Relaxed structures: P-3m1 Sm2O2S(01-11) on Fd-3m Si(100)

4 cells of Sm2O2S(01-11) on 8 of Si(100), with [1-213] along [011]; the film is strained by +1.9% and −1.1% in the plane and −0.1% along its normal. The learned potential PET-MAD placed the film on the substrate, for up to three pairs of terminations. DFT then relaxed up to 6 Å on each side of the interface, with the rest of the substrate held and the rest of the film rigid, and the same atoms of each slab alone.

The interface (16 H, 48 O, 24 S, 136 Si and 48 Sm atoms), relaxed in r2SCAN+rVV10:
272
Lattice="-7.6806 0 0 -3.8403 -15.3612 0 0 0 53.76" pbc="T T F"
H -9.598 -13.702 6.607
H -5.758 -13.702 6.607
H -9.598 -9.861 6.607
H -5.758 -9.861 6.607
H -5.758 -6.021 6.607
H -1.918 -6.021 6.607
H -5.758 -2.181 6.607
H -1.918 -2.181 6.607
H -9.606 -11.671 7.757
H -5.766 -11.671 7.757
H -9.606 -7.83 7.757
H -5.766 -7.83 7.757
H -5.766 -3.99 7.757
H -1.926 -3.99 7.757
H -5.766 -0.15 7.757
H -1.926 -0.15 7.757
Si -9.601 -13.138 7.981
Si -5.761 -13.138 7.981
Si -9.601 -9.298 7.981
Si -5.761 -9.298 7.981
Si -5.761 -5.457 7.981
Si -1.92 -5.457 7.981
Si -5.761 -1.617 7.981
Si -1.92 -1.617 7.981
Si -7.682 -13.466 9.272
Si -3.842 -13.466 9.272
Si -7.682 -9.625 9.272
Si -3.842 -9.625 9.272
Si -7.682 -5.785 9.272
Si -3.842 -5.785 9.272
Si -7.682 -1.945 9.272
Si -3.842 -1.945 9.272
Si -7.68 -11.543 10.628
Si -3.84 -11.543 10.628
Si -7.68 -7.703 10.628
Si -3.84 -7.703 10.628
Si -7.68 -3.863 10.628
Si -3.84 -3.863 10.628
Si -7.68 -0.022 10.628
Si -3.84 -0.022 10.628
Si -9.601 -15.359 11.984
Si -5.761 -15.359 11.984
Si -9.601 -11.519 11.984
Si -5.761 -11.519 11.984
Si -5.761 -7.679 11.984
Si -1.921 -7.679 11.984
Si -5.761 -3.838 11.984
Si -1.921 -3.838 11.984
Si -9.601 -13.441 13.339
Si -5.76 -13.441 13.339
Si -9.601 -9.601 13.339
Si -5.76 -9.601 13.339
Si -5.76 -5.76 13.339
Si -1.92 -5.76 13.339
Si -5.76 -1.92 13.339
Si -1.92 -1.92 13.339
Si -7.681 -13.441 14.697
Si -3.84 -13.441 14.697
Si -7.681 -9.601 14.697
Si -3.84 -9.601 14.697
Si -7.681 -5.76 14.697
Si -3.84 -5.76 14.697
Si -7.681 -1.92 14.697
Si -3.84 -1.92 14.697
Si -7.681 -11.521 16.054
Si -3.84 -11.521 16.054
Si -7.681 -7.681 16.054
Si -3.84 -7.681 16.054
Si -7.681 -3.84 16.054
Si -3.84 -3.84 16.054
Si -3.84 0 16.054
Si 0 0 16.054
Si -9.601 -11.521 17.412
Si -5.76 -11.521 17.412
Si -5.76 -7.681 17.412
Si -1.92 -7.681 17.412
Si -5.76 -3.84 17.412
Si -1.92 -3.84 17.412
Si -5.76 0 17.412
Si -1.92 0 17.412
Si -9.601 -13.441 18.77
Si -5.76 -13.441 18.77
Si -9.601 -9.601 18.77
Si -5.76 -9.601 18.77
Si -5.76 -5.76 18.77
Si -1.92 -5.76 18.77
Si -5.76 -1.92 18.77
Si -1.92 -1.92 18.77
Si -7.681 -13.441 20.128
Si -3.84 -13.441 20.128
Si -7.681 -9.601 20.128
Si -3.84 -9.601 20.128
Si -7.681 -5.76 20.128
Si -3.84 -5.76 20.128
Si -7.681 -1.92 20.128
Si -3.84 -1.92 20.128
Si -7.681 -11.521 21.485
Si -3.84 -11.521 21.485
Si -7.681 -7.681 21.485
Si -3.84 -7.681 21.485
Si -7.681 -3.84 21.485
Si -3.84 -3.84 21.485
Si -3.84 0 21.485
Si 0 0 21.485
Si -9.601 -11.521 22.843
Si -5.76 -11.521 22.843
Si -5.76 -7.681 22.843
Si -1.92 -7.681 22.843
Si -5.76 -3.84 22.843
Si -1.92 -3.84 22.843
Si -5.76 0 22.843
Si -1.92 0 22.843
Si -9.601 -13.441 24.201
Si -5.76 -13.441 24.201
Si -9.601 -9.601 24.201
Si -5.76 -9.601 24.201
Si -5.76 -5.76 24.201
Si -1.92 -5.76 24.201
Si -5.76 -1.92 24.201
Si -1.92 -1.92 24.201
Si -7.659 -13.346 25.547
Si -3.853 -5.761 25.514
Si -3.847 -1.907 25.504
Si -3.863 -13.503 25.558
Si -3.849 -9.676 25.576
Si -7.645 -9.534 25.58
Si -7.674 -5.745 25.619
Si -7.687 -1.938 25.617
Si -7.718 -15.317 26.779
Si -3.804 -7.694 26.826
Si -3.895 -3.824 26.827
Si -3.805 -11.645 26.952
Si -7.535 -11.429 26.951
Si -7.598 -7.654 27.023
Si -7.784 -3.838 27.031
Si -0.07 -0.015 26.995
Si -9.569 -15.293 28.208
Si -9.487 -11.572 28.184
Si -1.937 -7.669 28.22
Si -5.769 -3.866 28.276
Si -2.121 -3.798 28.327
Si -2.088 -0.071 28.274
Si -5.596 -7.712 28.379
Si -5.64 -11.529 28.497
Si -9.878 -9.656 29.426
Si -5.245 -1.875 29.405
Si -6.589 -13.55 29.522
Si -8.971 -13.435 29.517
Si -4.559 -9.575 29.506
Si -2.512 -5.785 29.511
Si -4.878 -5.721 29.468
Si -2.844 -1.895 29.552
O -5.913 -1.806 31.006
O -4.56 -9.411 31.215
O -5.237 -5.617 31.151
S -6.397 -14.078 31.803
O -3.466 -13.291 31.853
Sm -7.496 -0.099 31.943
Sm -6.633 -3.938 32.003
Sm -4.847 -11.604 32.066
Sm -5.843 -7.753 32.072
S -7.407 -10.245 32.199
S -8.219 -6.383 32.226
S -1.37 -2.625 32.249
Sm -2.247 -8.874 32.28
Sm -3.093 -5.106 32.331
Sm -3.964 -1.285 32.321
Sm -9.086 -12.719 32.367
O -9.363 -15.059 33.024
O -3.764 -7.21 33.018
O -4.614 -3.418 32.99
O -2.865 -10.895 33.066
O -0.366 -0.212 34.199
O -5.244 -11.773 34.302
O -6.153 -7.918 34.309
O -7.024 -4.076 34.263
Sm -5.664 -13.927 34.971
Sm -6.704 -10.075 34.977
Sm -7.607 -6.221 34.99
Sm -0.848 -2.392 34.966
S -8.297 -12.594 35.136
S -2.491 -4.881 35.144
S -3.422 -1.038 35.121
S -9.251 -8.704 35.155
Sm -9.887 -15.081 35.297
Sm -3.215 -11.207 35.331
Sm -4.143 -7.395 35.336
Sm -5.064 -3.554 35.326
O -3.706 -13.432 36.034
O -4.675 -9.576 36.043
O -6.549 -1.887 36.034
O -5.599 -5.727 36.053
O -6.16 -14.038 37.26
O -7.12 -10.198 37.26
O -8.08 -6.357 37.26
O -1.36 -2.517 37.26
Sm -7.618 -12.289 37.959
Sm -8.578 -8.449 37.959
Sm -1.857 -4.609 37.959
Sm -2.817 -0.768 37.959
S -9.264 -14.889 38.15
S -10.224 -11.048 38.15
S -3.503 -7.208 38.15
S -4.464 -3.368 38.15
Sm -4.189 -13.65 38.34
Sm -5.149 -9.81 38.34
Sm -6.109 -5.97 38.34
Sm -7.07 -2.129 38.34
O -5.649 -11.901 39.038
O -6.609 -8.06 39.038
O -7.569 -4.22 39.038
O -0.849 -0.38 39.038
O -8.087 -12.504 40.27
O -9.047 -8.663 40.27
O -2.327 -4.823 40.27
O -3.287 -0.983 40.27
Sm -8.585 -14.595 40.969
Sm -9.545 -10.755 40.969
Sm -2.824 -6.915 40.969
Sm -3.785 -3.074 40.969
S -3.511 -13.354 41.16
S -4.471 -9.514 41.16
S -5.431 -5.674 41.16
S -6.391 -1.834 41.16
Sm -6.117 -12.116 41.35
Sm -7.077 -8.276 41.35
Sm -8.037 -4.435 41.35
Sm -1.316 -0.595 41.35
O -6.616 -14.207 42.048
O -7.577 -10.367 42.048
O -8.537 -6.526 42.048
O -1.816 -2.686 42.048
O -9.055 -14.813 43.193
O -10.015 -10.973 43.193
O -3.295 -7.133 43.193
O -4.255 -3.293 43.193
Sm -10.485 -13.139 43.827
Sm -3.765 -9.299 43.827
Sm -4.725 -5.459 43.827
Sm -5.685 -1.619 43.827
S -5.434 -11.826 44.014
S -6.394 -7.986 44.014
S -7.354 -4.146 44.014
S -0.634 -0.305 44.014
Sm -7.071 -14.322 44.263
Sm -8.031 -10.482 44.263
Sm -8.991 -6.642 44.263
Sm -2.271 -2.801 44.263
O -8.515 -12.641 44.89
O -9.475 -8.801 44.89
O -2.755 -4.961 44.89
O -3.715 -1.12 44.89
O -3.335 -13.315 45.973
O -4.295 -9.475 45.973
O -5.255 -5.635 45.973
O -6.215 -1.794 45.973
Sm -4.736 -11.623 46.64
Sm -5.696 -7.783 46.64
Sm -6.656 -3.943 46.64
Sm -7.616 -0.102 46.64
Sm -9.076 -12.815 47.037
Sm -2.356 -8.975 47.037
Sm -3.316 -5.135 47.037
Sm -4.276 -1.294 47.037
S -6.319 -14.105 47.051
S -7.279 -10.265 47.051
S -8.239 -6.425 47.051
S -1.518 -2.584 47.051
O -9.517 -14.973 47.557
O -2.796 -11.133 47.557
O -3.756 -7.293 47.557
O -4.716 -3.452 47.557

The strained slab of P-3m1 Sm2O2S(01-11) alone (48 O, 24 S and 48 Sm atoms), relaxed in r2SCAN+rVV10:
120
Lattice="-7.6806 0 0 -3.8403 -15.3612 0 0 0 30.24" pbc="T T F"
O -3.337 -13.167 6.913
O -4.298 -9.326 6.913
O -5.258 -5.486 6.913
O -6.218 -1.646 6.913
Sm -11.512 -15.338 7.481
S -6.527 -14.027 7.49
Sm -4.792 -11.497 7.481
S -7.487 -10.186 7.49
Sm -5.752 -7.657 7.481
S -8.447 -6.346 7.49
Sm -6.712 -3.817 7.481
S -1.727 -2.506 7.49
Sm -9.066 -12.661 7.892
Sm -2.346 -8.821 7.892
Sm -3.306 -4.981 7.892
Sm -4.266 -1.14 7.892
O -9.544 -14.824 8.61
O -2.824 -10.983 8.61
O -3.784 -7.143 8.61
O -4.744 -3.303 8.61
O -5.336 -11.667 9.716
O -6.296 -7.827 9.716
O -7.256 -3.987 9.716
O -0.536 -0.146 9.716
Sm -5.847 -13.835 10.403
Sm -6.807 -9.994 10.403
Sm -7.767 -6.154 10.403
Sm -1.047 -2.314 10.403
S -8.425 -12.483 10.638
S -9.385 -8.643 10.638
S -2.665 -4.803 10.638
S -3.625 -0.963 10.638
Sm -10.066 -14.992 10.832
Sm -3.346 -11.152 10.832
Sm -4.306 -7.312 10.832
Sm -5.266 -3.471 10.832
O -3.866 -13.335 11.508
O -4.826 -9.495 11.508
O -5.786 -5.654 11.508
O -6.746 -1.814 11.508
O -6.31 -13.947 12.727
O -7.27 -10.107 12.727
O -8.23 -6.267 12.727
O -1.51 -2.427 12.727
Sm -7.768 -12.199 13.426
Sm -8.728 -8.359 13.426
Sm -2.007 -4.518 13.426
Sm -2.967 -0.678 13.426
S -9.414 -14.798 13.617
S -10.374 -10.958 13.617
S -3.653 -7.118 13.617
S -4.613 -3.277 13.617
Sm -4.339 -13.56 13.807
Sm -5.299 -9.72 13.807
Sm -6.259 -5.879 13.807
Sm -7.22 -2.039 13.807
O -5.799 -11.81 14.505
O -6.759 -7.97 14.505
O -7.719 -4.13 14.505
O -0.999 -0.29 14.505
O -8.237 -12.413 15.737
O -9.197 -8.573 15.737
O -2.477 -4.733 15.737
O -3.437 -0.892 15.737
Sm -8.735 -14.505 16.436
Sm -9.695 -10.665 16.436
Sm -2.974 -6.824 16.436
Sm -3.934 -2.984 16.436
S -3.661 -13.264 16.627
S -4.621 -9.424 16.627
S -5.581 -5.584 16.627
S -6.541 -1.743 16.627
Sm -6.267 -12.026 16.817
Sm -7.227 -8.185 16.817
Sm -8.187 -4.345 16.817
Sm -1.466 -0.505 16.817
O -6.766 -14.117 17.515
O -7.726 -10.276 17.515
O -8.686 -6.436 17.515
O -1.966 -2.596 17.515
O -9.205 -14.723 18.66
O -10.165 -10.883 18.66
O -3.445 -7.043 18.66
O -4.405 -3.202 18.66
Sm -10.635 -13.049 19.295
Sm -3.915 -9.209 19.295
Sm -4.875 -5.369 19.295
Sm -5.835 -1.528 19.295
S -5.584 -11.736 19.481
S -6.544 -7.896 19.481
S -7.504 -4.055 19.481
S -0.783 -0.215 19.481
Sm -7.221 -14.232 19.73
Sm -8.181 -10.392 19.73
Sm -9.141 -6.551 19.73
Sm -2.42 -2.711 19.73
O -8.665 -12.551 20.357
O -9.625 -8.711 20.357
O -2.905 -4.87 20.357
O -3.865 -1.03 20.357
O -3.485 -13.225 21.44
O -4.445 -9.385 21.44
O -5.405 -5.544 21.44
O -6.365 -1.704 21.44
Sm -4.886 -11.533 22.108
Sm -5.846 -7.692 22.108
Sm -6.806 -3.852 22.108
Sm -0.086 -0.012 22.108
S -6.469 -14.015 22.518
Sm -9.226 -12.725 22.504
S -7.429 -10.175 22.518
Sm -2.506 -8.885 22.504
S -8.389 -6.335 22.518
Sm -3.466 -5.045 22.504
S -1.668 -2.494 22.518
Sm -4.426 -1.204 22.504
O -9.666 -14.883 23.024
O -2.946 -11.043 23.024
O -3.906 -7.202 23.024
O -4.866 -3.362 23.024
